Relaxed crystal structures

Hg2TeS (P3221), relaxed in r2SCAN+rVV10:
{"group": "P3_221", "cell": {"a": 4.427, "c": 19.651}, "sites": [["Hg", "6c", 0.6999, -0.0066, 0.9218], ["Te", "3b", 0.5225, 0, "1/6"], ["S", "3a", 0.488, 0, "2/3"]]}

Hg3TeS2 (C2), relaxed in r2SCAN+rVV10:
{"group": "C2", "cell": {"a": 7.644, "b": 4.277, "c": 9.71, "beta": 88.53}, "sites": [["Te", "2a", 0, 0.531, 0], ["Hg", "4c", 0.1536, 0.1519, 0.1816], ["S", "4c", 0.2401, 0.7451, 0.3407], ["Hg", "2b", 0, 0.7264, 0.5]]}

Hg2TeSe (P3221), relaxed in r2SCAN+rVV10:
{"group": "P3_221", "cell": {"a": 4.456, "c": 19.992}, "sites": [["Hg", "6c", 0.6821, -0.0029, 0.92], ["Te", "3b", 0.5298, 0, "1/6"], ["Se", "3a", 0.5103, 0, "2/3"]]}

Hg3Te2S (C2), relaxed in r2SCAN+rVV10:
{"group": "C2", "cell": {"a": 7.674, "b": 4.54, "c": 9.97, "beta": 91.68}, "sites": [["S", "2a", 0, 0.478, 0], ["Hg", "4c", 0.146, 0.1431, 0.1534], ["Te", "4c", 0.2647, 0.7349, 0.3263], ["Hg", "2b", 0, 0.6472, 0.5]]}
